Relaxed point defects in SrCaGe (Pnma)

Each is one defect in a periodic cell, named by the atoms that it adds and removes. Nearby atoms may have rearranged, and its site needn't be the most stable one. Unless it was free, the lattice is the bulk crystal's, which may come from another functional.

One interstitial Li atom (Ca32Ge32LiSr32, charge +1), relaxed in r2SCAN+rVV10:
97
Lattice="8.0783 -9.8656 9.0678 -8.0783 -9.8656 9.0678 8.0783 -9.8656 -9.0678" pbc="T T T"
Ca 6.886 -11.102 -5.196
Ca 9.281 -13.551 -3.832
Ge 6.194 -8.664 -3.552
Ge 6.194 -13.541 -3.549
Sr 3.858 -16.05 -2.885
Sr 11.94 -16.024 -2.897
Sr 3.878 -11.098 -2.899
Sr 3.855 -6.149 -2.886
Sr 7.921 -16.03 -1.606
Sr 7.919 -11.101 -1.616
Ge 10.228 -18.508 -0.957
Ge 2.17 -18.503 -0.946
Ge 10.281 -13.565 -0.932
Ge 2.129 -8.668 -0.858
Ge 2.171 -3.696 -0.945
Ge 2.124 -13.526 -0.85
Ca 5.252 -18.506 -0.674
Ca 13.292 -18.526 -0.684
Ca 5.262 -13.573 -0.669
Ca 5.265 -8.623 -0.67
Ca 2.886 -16.072 0.681
Ca 10.931 -16.047 0.682
Ca 3.059 -11.095 0.674
Ca 2.885 -6.128 0.682
Ge 5.927 -16.036 0.956
Ge 6.003 -11.098 0.952
Li 0.341 -11.119 1.271
Sr 0.174 -18.514 1.638
Sr 8.257 -18.499 1.639
Sr 8.276 -13.564 1.635
Sr 0.176 -3.687 1.637
Sr 0.167 -13.946 1.712
Sr 0.172 -8.267 1.706
Sr 4.219 -18.513 2.929
Sr 12.291 -18.527 2.907
Sr 4.212 -13.601 2.909
Sr 4.215 -8.595 2.911
Ge 1.814 -11.1 3.504
Ge 1.878 -20.966 3.593
Ge 9.954 -20.966 3.608
Ge 1.865 -16.063 3.597
Ge 9.967 -16.031 3.595
Ge 1.869 -6.139 3.598
Ca 6.887 -20.965 3.842
Ca -1.252 -16.103 3.928
Ca 6.891 -16.033 3.859
Ca -1.255 -11.101 3.895
Ca 6.893 -11.1 3.858
Ca -1.246 -6.1 3.924
Ca 9.291 -23.446 5.23
Ca 1.202 -18.517 5.235
Ca 9.291 -18.483 5.225
Ca 1.173 -13.572 5.213
Ca 9.285 -13.556 5.215
Ca 1.175 -8.627 5.213
Ge 6.219 -23.431 5.49
Ge 6.219 -18.498 5.488
Ge -1.878 -13.59 5.491
Ge 6.201 -13.562 5.483
Ge -1.878 -8.61 5.491
Ge 6.202 -8.636 5.482
Sr 3.833 -11.1 6.112
Sr 3.87 -20.965 6.18
Sr 3.862 -16.04 6.169
Sr -4.226 -11.1 6.187
Sr 7.898 -20.962 7.32
Sr 7.898 -25.939 7.429
Sr 7.898 -15.992 7.429
Sr 7.906 -11.1 7.447
Sr -0.155 -16.033 7.463
Sr -0.174 -11.099 7.464
Ge 2.199 -18.496 8.134
Ge 2.149 -13.558 8.111
Ca 5.288 -23.44 8.407
Ca 5.282 -18.488 8.405
Ca -2.824 -13.559 8.394
Ca 5.215 -13.541 8.384
Ca 2.836 -11.1 9.743
Ca 2.87 -20.962 9.76
Ca 2.854 -16.018 9.752
Ca -5.225 -11.1 9.754
Ge 5.904 -25.947 10.031
Ge 5.923 -20.963 10.026
Ge -2.149 -16.027 10.026
Ge 5.908 -15.985 10.03
Ge -2.157 -11.099 10.023
Ge 5.915 -11.1 10.03
Sr 0.201 -18.5 10.705
Sr 0.179 -13.564 10.708
Sr 4.219 -23.449 11.982
Sr 4.216 -18.484 11.98
Sr -3.859 -13.552 11.996
Sr 4.215 -13.541 11.977
Ge 1.897 -20.966 12.659
Ge 1.891 -16.032 12.666
Ca -1.183 -16.029 12.928
Ca 1.208 -18.508 14.282
